Relaxed structures from a DFT study of CoF adsorbed on Si-terminated CoSi2(111)

They can include metastable forms and reference structures, such as a clean host or a free molecule. Learned potentials proposed many of the starting structures, and made any amorphous part.

A slab (Co37FSi72, net moment 0.6 μB), relaxed in rev-vdW-DF2 with the first 54 atoms held:
110
Lattice="11.3475 0 0 -5.6737 9.8272 0 0 0 27.5" pbc="T T F"
Si 0 2.184 6
Si 3.783 2.184 6
Si 7.565 2.184 6
Si -1.891 5.46 6
Si 1.891 5.46 6
Si 5.674 5.46 6
Si -3.782 8.735 6
Si 0 8.735 6
Si 3.783 8.735 6
Co 1.891 1.092 6.772
Co 5.674 1.092 6.772
Co 9.456 1.092 6.772
Co 0 4.368 6.772
Co 3.783 4.368 6.772
Co 7.565 4.368 6.772
Co -1.891 7.643 6.772
Co 1.891 7.643 6.772
Co 5.674 7.643 6.772
Si 0 0 7.544
Si 3.783 0 7.544
Si 7.565 0 7.544
Si -1.891 3.276 7.544
Si 1.891 3.276 7.544
Si 5.674 3.276 7.544
Si -3.783 6.552 7.544
Si 0 6.552 7.544
Si 3.783 6.552 7.544
Si 1.891 1.092 9.088
Si 5.674 1.092 9.088
Si 9.456 1.092 9.088
Si 0 4.368 9.088
Si 3.783 4.368 9.088
Si 7.565 4.368 9.088
Si -1.891 7.643 9.088
Si 1.891 7.643 9.088
Si 5.674 7.643 9.088
Co 0 0 9.861
Co 3.783 0 9.861
Co 7.565 0 9.861
Co -1.891 3.276 9.861
Co 1.891 3.276 9.861
Co 5.674 3.276 9.861
Co -3.783 6.552 9.861
Co 0 6.552 9.861
Co 3.783 6.552 9.861
Si 0 2.184 10.633
Si 3.783 2.184 10.633
Si 7.565 2.184 10.633
Si -1.891 5.46 10.633
Si 1.891 5.46 10.633
Si 5.674 5.46 10.633
Si -3.782 8.735 10.633
Si 0 8.735 10.633
Si 3.783 8.735 10.633
Si -1.86 3.26 12.195
Si 1.921 3.259 12.195
Si 5.705 3.257 12.195
Si -3.753 6.535 12.192
Si 0.03 6.535 12.179
Si 3.816 6.536 12.194
Si -5.644 9.802 12.198
Si -1.866 9.809 12.183
Si 1.926 9.807 12.183
Co 0.028 2.163 12.947
Co 3.804 2.159 12.944
Co 7.597 2.159 12.943
Co 5.7 5.446 12.928
Co -1.86 5.455 12.941
Co 1.916 5.453 12.939
Co 0.026 8.723 12.927
Co 3.799 8.719 12.95
Co -3.746 8.72 12.951
Si 1.911 1.074 13.727
Si 5.697 1.107 13.725
Si 9.481 1.075 13.724
Si 0.023 4.359 13.685
Si 3.801 4.354 13.704
Si 7.592 4.355 13.703
Si -1.884 7.616 13.742
Si 1.929 7.615 13.742
Si 5.697 7.636 13.715
Si 0.025 8.733 15.108
Si 5.702 5.439 15.244
Si 0.03 2.155 15.267
Si 3.821 2.155 15.263
Si 7.584 2.154 15.264
Si -1.861 5.459 15.276
Si 1.918 5.46 15.273
Si -3.72 8.689 15.275
Si 3.775 8.688 15.275
Co 1.93 1.052 16.04
Co 5.704 1.085 16.048
Co 9.475 1.051 16.036
Co 3.804 4.341 15.996
Co 7.599 4.341 15.995
Co 0.03 4.372 15.963
Co 5.703 7.631 16.01
Co -1.824 7.604 16.083
Co 1.877 7.606 16.085
Si -1.857 3.254 16.655
Si 1.904 3.251 16.659
Si 5.7 3.281 16.668
Si -3.761 6.522 16.68
Si 3.81 6.526 16.678
Si -5.648 9.809 16.685
Si 3.753 0.022 16.862
Si 7.646 0.024 16.864
Si 0.019 6.43 17.124
Co 0.023 8.75 17.257
F 0.011 5.922 18.678

A slab (Co37FSi72, net moment 1.9 μB), relaxed in rev-vdW-DF2 with the first 54 atoms held:
110
Lattice="11.3475 0 0 -5.6737 9.8272 0 0 0 27.5" pbc="T T F"
Si 0 2.184 6
Si 3.783 2.184 6
Si 7.565 2.184 6
Si -1.891 5.46 6
Si 1.891 5.46 6
Si 5.674 5.46 6
Si -3.782 8.735 6
Si 0 8.735 6
Si 3.783 8.735 6
Co 1.891 1.092 6.772
Co 5.674 1.092 6.772
Co 9.456 1.092 6.772
Co 0 4.368 6.772
Co 3.783 4.368 6.772
Co 7.565 4.368 6.772
Co -1.891 7.643 6.772
Co 1.891 7.643 6.772
Co 5.674 7.643 6.772
Si 0 0 7.544
Si 3.783 0 7.544
Si 7.565 0 7.544
Si -1.891 3.276 7.544
Si 1.891 3.276 7.544
Si 5.674 3.276 7.544
Si -3.783 6.552 7.544
Si 0 6.552 7.544
Si 3.783 6.552 7.544
Si 1.891 1.092 9.088
Si 5.674 1.092 9.088
Si 9.456 1.092 9.088
Si 0 4.368 9.088
Si 3.783 4.368 9.088
Si 7.565 4.368 9.088
Si -1.891 7.643 9.088
Si 1.891 7.643 9.088
Si 5.674 7.643 9.088
Co 0 0 9.861
Co 3.783 0 9.861
Co 7.565 0 9.861
Co -1.891 3.276 9.861
Co 1.891 3.276 9.861
Co 5.674 3.276 9.861
Co -3.783 6.552 9.861
Co 0 6.552 9.861
Co 3.783 6.552 9.861
Si 0 2.184 10.633
Si 3.783 2.184 10.633
Si 7.565 2.184 10.633
Si -1.891 5.46 10.633
Si 1.891 5.46 10.633
Si 5.674 5.46 10.633
Si -3.782 8.735 10.633
Si 0 8.735 10.633
Si 3.783 8.735 10.633
Si -1.864 3.26 12.182
Si 1.925 3.259 12.183
Si 5.706 3.259 12.196
Si -3.752 6.532 12.196
Si 0.032 6.531 12.193
Si 3.816 6.532 12.197
Si -5.643 9.806 12.183
Si -1.862 9.81 12.193
Si 1.925 9.81 12.193
Co 0.026 2.169 12.916
Co 3.808 2.172 12.941
Co 7.596 2.171 12.943
Co -1.865 5.439 12.943
Co 1.921 5.439 12.944
Co -3.759 8.719 12.941
Co 0.028 8.719 12.93
Co 3.815 8.719 12.944
Co 5.703 5.443 12.951
Si 1.919 1.076 13.715
Si 5.697 1.081 13.708
Si 9.474 1.075 13.718
Si 0.024 4.361 13.718
Si 3.805 4.353 13.729
Si 7.591 4.353 13.731
Si -1.87 7.629 13.708
Si 1.914 7.63 13.708
Si 5.697 7.631 13.729
Si 0.025 2.169 15.151
Si 0.026 8.72 15.249
Si 3.794 2.164 15.26
Si 7.604 2.163 15.261
Si -1.854 5.436 15.261
Si 1.905 5.437 15.262
Si 5.701 5.444 15.266
Si -3.76 8.735 15.26
Si 3.809 8.735 15.262
Co 1.884 1.095 16.027
Co 5.697 1.083 16.004
Co 9.511 1.093 16.03
Co 0.026 4.319 16.03
Co 3.806 4.353 16.046
Co 7.593 4.352 16.048
Co -1.872 7.627 16.004
Co 1.919 7.627 16.006
Co 5.698 7.63 16.046
Si 5.694 3.259 16.695
Si -3.758 6.542 16.695
Si 0.018 6.535 16.679
Si 3.798 6.542 16.692
Si -1.879 9.82 16.677
Si 1.915 9.819 16.679
Si 1.956 3.291 16.795
Si 9.435 3.288 16.796
Si 5.693 9.763 16.795
Co 0.022 2.171 17.544
F 0.025 2.167 19.31

A slab (Co37FSi72, net moment 0.6 μB), relaxed in rev-vdW-DF2 with the first 54 atoms held:
110
Lattice="11.3475 0 0 -5.6737 9.8272 0 0 0 27.5" pbc="T T F"
Si 0 2.184 6
Si 3.783 2.184 6
Si 7.565 2.184 6
Si -1.891 5.46 6
Si 1.891 5.46 6
Si 5.674 5.46 6
Si -3.782 8.735 6
Si 0 8.735 6
Si 3.783 8.735 6
Co 1.891 1.092 6.772
Co 5.674 1.092 6.772
Co 9.456 1.092 6.772
Co 0 4.368 6.772
Co 3.783 4.368 6.772
Co 7.565 4.368 6.772
Co -1.891 7.643 6.772
Co 1.891 7.643 6.772
Co 5.674 7.643 6.772
Si 0 0 7.544
Si 3.783 0 7.544
Si 7.565 0 7.544
Si -1.891 3.276 7.544
Si 1.891 3.276 7.544
Si 5.674 3.276 7.544
Si -3.783 6.552 7.544
Si 0 6.552 7.544
Si 3.783 6.552 7.544
Si 1.891 1.092 9.088
Si 5.674 1.092 9.088
Si 9.456 1.092 9.088
Si 0 4.368 9.088
Si 3.783 4.368 9.088
Si 7.565 4.368 9.088
Si -1.891 7.643 9.088
Si 1.891 7.643 9.088
Si 5.674 7.643 9.088
Co 0 0 9.861
Co 3.783 0 9.861
Co 7.565 0 9.861
Co -1.891 3.276 9.861
Co 1.891 3.276 9.861
Co 5.674 3.276 9.861
Co -3.783 6.552 9.861
Co 0 6.552 9.861
Co 3.783 6.552 9.861
Si 0 2.184 10.633
Si 3.783 2.184 10.633
Si 7.565 2.184 10.633
Si -1.891 5.46 10.633
Si 1.891 5.46 10.633
Si 5.674 5.46 10.633
Si -3.782 8.735 10.633
Si 0 8.735 10.633
Si 3.783 8.735 10.633
Si -1.863 3.258 12.192
Si 1.92 3.256 12.195
Si 5.71 3.261 12.197
Si -3.753 6.53 12.194
Si 0.031 6.533 12.195
Si 3.817 6.531 12.183
Si -5.645 9.809 12.178
Si -1.863 9.809 12.195
Si 1.919 9.814 12.183
Co 0.019 2.159 12.941
Co 3.814 2.169 12.947
Co -1.867 5.443 12.928
Co 1.928 5.444 12.942
Co 5.695 5.451 12.948
Co -3.765 8.717 12.94
Co 0.031 8.729 12.944
Co 3.806 8.719 12.927
Co 7.595 2.159 12.952
Si 1.909 1.076 13.686
Si 5.698 1.083 13.728
Si 9.483 1.099 13.742
Si 0.024 4.351 13.703
Si 3.809 4.353 13.724
Si 7.582 4.351 13.715
Si -1.871 7.634 13.705
Si 1.889 7.616 13.724
Si 5.716 7.623 13.742
Si 3.797 8.713 15.107
Si -1.86 5.445 15.244
Si 0.016 2.158 15.276
Si 3.822 2.171 15.267
Si 7.635 2.152 15.275
Si 1.925 5.459 15.263
Si 5.711 5.488 15.273
Si -3.772 8.712 15.273
Si 0.044 8.715 15.263
Co 1.902 1.065 15.964
Co 5.727 1.077 16.04
Co 7.589 4.348 16.01
Co 0.04 4.352 15.995
Co 3.826 4.371 16.036
Co -1.859 7.638 15.997
Co 1.912 7.622 16.048
Co 9.524 1.054 16.083
Co 5.699 7.671 16.084
Si 3.808 0 16.659
Si -1.857 3.272 16.679
Si 1.927 3.257 16.655
Si 5.7 3.263 16.685
Si -3.747 6.539 16.677
Si 0.008 6.526 16.667
Si 7.532 0.015 16.863
Si 3.801 6.471 16.862
Si 0.119 0.045 17.125
Co 3.784 8.711 17.257
F 0.558 0.301 18.679
